Relaxed structures: Cmcm ZrSi2(021) on Fddd Sc2S3(001)

5 cells of ZrSi2(021) on 4 of Sc2S3(001), with [31-2] along [010]; the film is strained by +4.6% and −3.6% in the plane and +0.3% along its normal. The learned potential PET-MAD placed the film on the substrate, for up to three pairs of terminations. DFT then relaxed up to 6 Å on each side of the interface, with the rest of the substrate held and the rest of the film rigid, and the same atoms of each slab alone.

The interface (96 S, 64 Sc, 80 Si and 40 Zr atoms), relaxed in r2SCAN+rVV10:
280
Lattice="8.4602 6.0181 0 -8.5618 12.0362 0 0 0 48" pbc="T T F"
S -0.171 4.431 6.904
S 6.2 4.431 6.904
S -2.022 7.607 6.908
S 4.348 7.607 6.908
S -4.452 10.449 6.904
S 1.919 10.449 6.904
S -6.303 13.625 6.908
S 0.067 13.625 6.908
Sc -2.142 3.014 7.168
Sc 4.229 3.014 7.168
Sc -6.422 9.032 7.168
Sc -0.052 9.032 7.168
Sc 1.042 3.011 8.644
Sc -3.239 9.029 8.644
Sc 3.132 9.029 8.644
Sc -1.149 15.047 8.644
Sc -1.096 6.021 8.68
Sc 5.274 6.021 8.68
Sc -5.377 12.039 8.68
Sc 0.993 12.039 8.68
S -3.199 4.516 8.774
S 3.172 4.516 8.774
S 1.001 7.522 8.773
S 7.372 7.522 8.773
S -7.479 10.534 8.774
S -1.109 10.534 8.774
S -3.28 13.54 8.773
S 3.091 13.54 8.773
S 2.132 1.573 10.508
S -0.041 4.447 10.509
S -2.149 7.591 10.508
S 4.221 7.591 10.508
S -4.322 10.466 10.509
S 2.049 10.466 10.509
S -0.06 13.609 10.508
S -2.232 16.484 10.509
Sc -2.141 3.009 10.624
Sc 4.229 3.009 10.624
Sc -6.422 9.028 10.624
Sc -0.052 9.028 10.624
S -1.07 1.571 12.444
Sc 1.045 3.009 12.385
S 3.16 4.447 12.444
S -5.351 7.589 12.444
S 1.019 7.589 12.444
Sc -3.236 9.027 12.385
Sc 3.135 9.027 12.385
S -1.121 10.465 12.444
S 5.25 10.465 12.444
S -3.262 13.607 12.444
Sc -1.146 15.045 12.385
S 0.969 16.483 12.444
Sc 0 0 14.178
S 2.082 1.552 14.231
S 0.008 4.466 14.231
Sc -4.281 6.018 14.178
Sc 2.09 6.018 14.178
S -2.199 7.57 14.231
S 4.171 7.57 14.231
S -4.273 10.485 14.231
S 2.098 10.485 14.231
Sc -2.191 12.036 14.178
S -0.11 13.588 14.231
S -2.183 16.503 14.231
Sc -2.14 3.009 14.284
Sc 4.23 3.009 14.284
Sc -6.421 9.027 14.284
Sc -0.051 9.027 14.284
S -1.008 1.483 16.017
S 3.097 4.535 16.017
S -5.288 7.501 16.017
S 1.082 7.501 16.017
S -1.184 10.554 16.017
S 5.187 10.554 16.017
S -3.199 13.519 16.017
S 0.906 16.572 16.017
Sc 1.045 3.009 16.076
Sc -3.236 9.027 16.076
Sc 3.135 9.027 16.076
Sc -1.146 15.045 16.076
Sc 0 0 17.899
Sc -4.281 6.018 17.899
Sc 2.09 6.018 17.899
Sc -2.191 12.036 17.899
S 2.052 1.526 17.957
S 0.037 4.492 17.957
S -2.229 7.545 17.957
S 4.142 7.545 17.957
S -4.244 10.51 17.957
S 2.127 10.51 17.957
S -0.139 13.563 17.957
S -2.154 16.528 17.957
S -1.037 1.457 19.744
S -3.244 4.561 19.744
S 3.126 4.561 19.744
Sc -1.096 6.018 19.691
Sc 5.275 6.018 19.691
S -5.318 7.476 19.744
S 1.053 7.476 19.744
S -7.525 10.579 19.744
S -1.155 10.579 19.744
Sc -5.377 12.036 19.691
Sc 0.994 12.036 19.691
S -3.228 13.494 19.744
Sc 1.045 3.009 19.797
Sc -3.236 9.027 19.797
Sc 3.135 9.027 19.797
Sc -1.146 15.045 19.797
S -0.026 4.58 21.53
S 6.345 4.58 21.53
S -2.166 7.456 21.53
S 4.205 7.456 21.53
S -4.306 10.598 21.53
S 2.064 10.598 21.53
S -6.447 13.474 21.53
S -0.076 13.474 21.53
Sc 0 0 21.589
Sc -4.281 6.018 21.589
Sc 2.09 6.018 21.589
Sc -2.191 12.036 21.589
Sc -1.103 6.005 23.385
Sc 5.258 5.983 23.367
S 7.372 7.429 23.396
S 0.976 7.499 23.421
S -7.479 10.585 23.384
Sc -5.391 12.042 23.39
Sc 0.963 12.004 23.366
S 3.098 13.441 23.438
S -3.198 4.553 23.513
S 3.148 4.592 23.451
S -1.153 10.589 23.544
S -3.254 13.453 23.488
Sc -2.02 2.872 25.108
Sc 1.998 15.084 25.111
S -0.052 4.504 25.204
S 6.304 4.51 25.231
Sc -4.286 6.026 25.23
Sc 2.097 6.107 25.246
Sc -0.056 8.959 25.197
S 2.053 10.53 25.239
S -6.455 13.504 25.227
S -0.077 13.476 25.234
Sc -4.353 15.001 25.183
S -2.136 7.458 25.297
S 4.259 7.537 25.264
S -4.37 10.568 25.272
Sc -0.115 17.987 25.272
Sc -2.281 12.034 25.358
S -5.337 7.616 26.839
S 3.236 4.555 26.895
S 7.383 7.515 26.899
Sc 1.104 12.084 26.882
Sc -0.947 5.97 26.998
Sc 5.326 6.043 26.99
S 0.94 7.591 26.967
S -3.452 13.472 27.04
S 0.983 16.422 26.952
Sc -5.518 11.997 27.055
S -0.938 10.722 27.502
S -3.31 4.664 27.71
Si -2.768 6.487 28.905
Si -1.175 14.596 28.908
Si 3.901 3.757 28.951
Si 0.613 4.857 28.985
Si 2.313 13.34 28.982
Si 2.198 8.459 29.354
Si -4.684 10.86 29.409
Si -8.015 12.152 29.407
Si 5.474 7.229 29.462
Si -1.334 9.629 29.458
Zr -1.892 3.749 29.943
Zr -3.623 13.464 29.868
Zr 3.208 10.966 29.991
Zr -0.212 12.228 29.972
Zr 1.585 2.552 30.076
Zr 1.197 15.597 30.134
Zr 6.34 4.723 30.235
Zr -0.384 7.154 30.223
Zr 2.959 5.96 30.305
Zr -3.888 8.412 30.292
Si 0.731 9.756 30.817
Si 7.492 7.331 30.875
Si 4.115 8.542 30.937
Si -2.73 11.026 30.857
Si -6.079 12.142 30.913
Si -2.941 5.85 31.2
Si -1.291 14.322 31.221
Si 3.884 3.455 31.305
Si 0.439 4.667 31.276
Si 2.059 13.032 31.317
Si 4.74 5.471 32.245
Si -2.073 7.845 32.228
Si -5.545 9.063 32.236
Si -0.396 16.297 32.22
Si 1.336 6.671 32.254
Si 1.093 1.532 32.608
Si 6.138 8.757 32.567
Si 2.738 9.967 32.586
Si -0.661 11.195 32.567
Si -4.071 12.409 32.578
Zr 2.163 4.081 33.278
Zr -1.253 5.29 33.255
Zr 3.822 12.508 33.257
Zr 0.413 13.726 33.289
Zr -2.969 14.934 33.288
Zr 7.066 6.333 33.538
Zr 0.245 8.755 33.515
Zr -3.155 9.952 33.504
Zr 3.66 7.543 33.557
Zr -6.549 11.149 33.562
Si -0.305 2.869 34.23
Si 4.751 10.091 34.23
Si 1.347 11.294 34.23
Si -2.058 12.498 34.23
Si -5.462 13.702 34.23
Si 4.473 4.958 34.562
Si 1.069 6.162 34.562
Si -2.336 7.365 34.562
Si -5.74 8.569 34.562
Si -0.684 15.79 34.562
Si 5.394 6.988 35.539
Si 1.99 8.192 35.539
Si -1.414 9.396 35.539
Si -4.819 10.599 35.539
Si -8.223 11.803 35.539
Si 1.71 3.059 35.869
Si -1.694 4.263 35.869
Si 3.362 11.484 35.869
Si -0.043 12.688 35.869
Si -3.447 13.892 35.869
Zr 2.802 5.605 36.548
Zr -0.603 6.808 36.548
Zr -4.007 8.012 36.548
Zr 1.049 15.234 36.548
Zr -2.356 16.437 36.548
Zr -0.754 1.84 36.811
Zr 4.302 9.062 36.811
Zr 0.897 10.265 36.811
Zr -2.507 11.469 36.811
Zr -5.912 12.672 36.811
Si 3.726 3.174 37.484
Si 0.321 4.377 37.484
Si -3.083 5.581 37.484
Si 1.973 12.803 37.484
Si -1.432 14.006 37.484
Si 5.112 6.44 37.883
Si 1.707 7.643 37.883
Si -1.697 8.847 37.883
Si -5.102 10.051 37.883
Si -0.046 17.272 37.883
Si 0.965 1.229 38.845
Si 6.021 8.45 38.845
Si 2.616 9.654 38.845
Si -0.788 10.858 38.845
Si -4.193 12.061 38.845
Si 2.356 4.626 39.206
Si -1.048 5.83 39.206
Si -4.453 7.033 39.206
Si 0.603 14.255 39.206
Si -2.801 15.459 39.206
Zr 6.896 5.978 39.917
Zr 3.491 7.182 39.917
Zr 0.087 8.386 39.917
Zr -3.317 9.589 39.917
Zr -6.722 10.793 39.917
Zr -0.106 3.371 40.069
Zr 4.95 10.593 40.069
Zr 1.545 11.797 40.069
Zr -1.859 13 40.069
Zr -5.264 14.204 40.069
Si 4.295 4.635 40.715
Si 0.89 5.839 40.715
Si -2.514 7.042 40.715
Si 2.542 14.264 40.715
Si -0.863 15.468 40.715
Si 0.895 1.058 41.16
Si 5.951 8.28 41.16
Si 2.546 9.483 41.16
Si -0.858 10.687 41.16
Si -4.263 11.89 41.16

The strained slab of Cmcm ZrSi2(021) alone (80 Si and 40 Zr atoms), relaxed in r2SCAN+rVV10:
120
Lattice="8.4602 6.0181 0 -8.5618 12.0362 0 0 0 25.6" pbc="T T F"
Si 3.944 3.627 6.685
Si 0.54 4.83 6.684
Si -2.865 6.034 6.684
Si 2.191 13.256 6.685
Si -1.213 14.459 6.685
Si 5.575 7.26 7.089
Si 2.171 8.463 7.089
Si -1.233 9.667 7.089
Si -4.638 10.871 7.089
Si -8.042 12.074 7.089
Zr 1.543 2.51 7.792
Zr -1.861 3.714 7.792
Zr 3.195 10.935 7.792
Zr -0.21 12.139 7.792
Zr -3.614 13.342 7.792
Zr 6.347 4.693 7.941
Zr 2.943 5.897 7.941
Zr -0.462 7.1 7.941
Zr -3.866 8.304 7.941
Zr 1.19 15.526 7.941
Si 7.512 7.26 8.638
Si 4.107 8.463 8.638
Si 0.703 9.667 8.638
Si -2.702 10.871 8.638
Si -6.106 12.074 8.638
Si 3.881 3.469 8.995
Si 0.477 4.673 8.995
Si -2.928 5.877 8.995
Si 2.128 13.098 8.995
Si -1.276 14.302 8.995
Si 4.747 5.46 9.964
Si 1.343 6.664 9.964
Si -2.062 7.868 9.964
Si -5.466 9.071 9.964
Si -0.41 16.293 9.964
Si 1.077 1.487 10.344
Si 6.133 8.709 10.344
Si 2.729 9.912 10.344
Si -0.676 11.116 10.344
Si -4.08 12.319 10.344
Zr 2.164 4.037 11.021
Zr -1.241 5.241 11.021
Zr 3.815 12.463 11.021
Zr 0.411 13.666 11.021
Zr -2.994 14.87 11.021
Zr 7.055 6.282 11.312
Zr 3.651 7.485 11.312
Zr 0.246 8.689 11.312
Zr -3.158 9.893 11.312
Zr -6.562 11.096 11.312
Si -0.312 2.811 11.983
Si 4.744 10.033 11.983
Si 1.34 11.236 11.983
Si -2.065 12.44 11.983
Si -5.469 13.644 11.983
Si 4.467 4.9 12.315
Si 1.062 6.104 12.315
Si -2.342 7.307 12.315
Si -5.747 8.511 12.315
Si -0.691 15.733 12.315
Si 5.388 6.93 13.292
Si 1.983 8.134 13.292
Si -1.421 9.338 13.292
Si -4.825 10.541 13.292
Si -8.23 11.745 13.292
Si 1.704 3.001 13.622
Si -1.701 4.205 13.622
Si 3.355 11.426 13.622
Si -0.049 12.63 13.622
Si -3.454 13.834 13.622
Zr 2.795 5.547 14.301
Zr -0.609 6.75 14.301
Zr -4.014 7.954 14.301
Zr 1.042 15.176 14.301
Zr -2.362 16.379 14.301
Zr -0.761 1.782 14.564
Zr 4.295 9.004 14.564
Zr 0.891 10.207 14.564
Zr -2.514 11.411 14.564
Zr -5.918 12.615 14.564
Si 3.719 3.116 15.237
Si 0.314 4.319 15.237
Si -3.09 5.523 15.237
Si 1.966 12.745 15.237
Si -1.439 13.948 15.237
Si 5.105 6.382 15.636
Si 1.7 7.585 15.636
Si -1.704 8.789 15.636
Si -5.108 9.993 15.636
Si -0.053 17.214 15.636
Si 0.958 1.171 16.598
Si 6.014 8.393 16.598
Si 2.61 9.596 16.598
Si -0.795 10.8 16.598
Si -4.199 12.003 16.598
Si 2.35 4.568 16.959
Si -1.055 5.772 16.959
Si -4.459 6.976 16.959
Si 0.597 14.197 16.959
Si -2.808 15.401 16.959
Zr 6.889 5.92 17.67
Zr 3.485 7.124 17.67
Zr 0.08 8.328 17.67
Zr -3.324 9.531 17.67
Zr -6.729 10.735 17.67
Zr -0.113 3.313 17.823
Zr 4.943 10.535 17.823
Zr 1.539 11.739 17.823
Zr -1.866 12.942 17.823
Zr -5.27 14.146 17.823
Si 4.288 4.577 18.468
Si 0.884 5.781 18.468
Si -2.521 6.984 18.468
Si 2.535 14.206 18.468
Si -0.869 15.41 18.468
Si 0.888 1 18.913
Si 5.944 8.222 18.913
Si 2.54 9.425 18.913
Si -0.865 10.629 18.913
Si -4.269 11.832 18.913
